Relaxed crystal structures

HfZrIr2 (Cmcm), relaxed in r2SCAN:
{"group": "Cmcm", "cell": {"a": 3.372, "b": 19.618, "c": 4.365}, "sites": [["Hf", "4c", 0, 0.0601, 0.25], ["Zr", "4c", 0, 0.8059, 0.25], ["Ir", "4c", 0, 0.4438, 0.25], ["Ir", "4c", 0, 0.6672, 0.25]]}

HfZrIr2 (Amm2), relaxed in r2SCAN:
{"group": "Amm2", "cell": {"a": 4.48, "b": 3.155, "c": 10.173}, "sites": [["Hf", "2a", 0, 0, 0.14], ["Zr", "2b", 0.5, 0, 0.8545], ["Ir", "2a", 0, 0, 0.4061], ["Ir", "2b", 0.5, 0, 0.5907]]}

HfZrIr2 (Pm), no spin, relaxed in r2SCAN:
{"group": "Pm", "cell": {"a": 3.121, "b": 4.524, "c": 5.167, "beta": 101.48}, "sites": [["Hf", "1a", 0.14, 0, 0.28], ["Zr", "1b", 0.9363, 0.5, 0.7176], ["Ir", "1a", 0.4706, 0, 0.8125], ["Ir", "1b", 0.604, 0.5, 0.1894]]}

HfZrMo4 (F-43m), relaxed in r2SCAN:
{"group": "F-43m", "cell": {"a": 7.574}, "sites": [["Hf", "4a", 0, 0, 0], ["Zr", "4c", 0.25, 0.25, 0.25], ["Mo", "16e", 0.625, 0.625, 0.625]]}

Hf2ZrSb (Cmcm), relaxed in r2SCAN:
{"group": "Cmcm", "cell": {"a": 4.181, "b": 20.494, "c": 4.207}, "sites": [["Hf", "4c", 0, 0.0557, 0.25], ["Hf", "4c", 0, 0.4441, 0.25], ["Zr", "4c", 0, 0.8058, 0.25], ["Sb", "4c", 0, 0.6641, 0.25]]}

Hf2ZrSb (P42/mmc), relaxed in r2SCAN:
{"group": "P4_2/mmc", "cell": {"a": 5.596, "c": 5.524}, "sites": [["Hf", "4k", 0.2527, 0.5, 0.5], ["Zr", "2e", 0, 0, 0.25], ["Sb", "2c", 0, 0.5, 0]]}

Hf2ZrSb (Cmcm), no spin, relaxed in r2SCAN:
{"group": "Cmcm", "cell": {"a": 4.23, "b": 20.376, "c": 4.167}, "sites": [["Zr", "4c", 0, 0.0588, 0.25], ["Hf", "4c", 0, 0.4427, 0.25], ["Hf", "4c", 0, 0.8074, 0.25], ["Sb", "4c", 0, 0.6671, 0.25]]}

HfZr3N4 (P-6m2), relaxed in r2SCAN:
{"group": "P-6m2", "cell": {"a": 3.203, "c": 10.759}, "sites": [["Hf", "1e", "2/3", "1/3", 0], ["Zr", "1d", "1/3", "2/3", 0.5], ["Zr", "2g", 0, 0, 0.2488], ["N", "2h", "1/3", "2/3", 0.1283], ["N", "2i", "2/3", "1/3", 0.368]]}

HfZr3N4 (P-3m1), relaxed in r2SCAN:
{"group": "P-3m1", "cell": {"a": 3.204, "c": 10.781}, "sites": [["Hf", "1a", 0, 0, 0], ["Zr", "1b", 0, 0, 0.5], ["Zr", "2d", "1/3", "2/3", 0.7502], ["N", "2d", "1/3", "2/3", 0.1145], ["N", "2d", "1/3", "2/3", 0.3812]]}
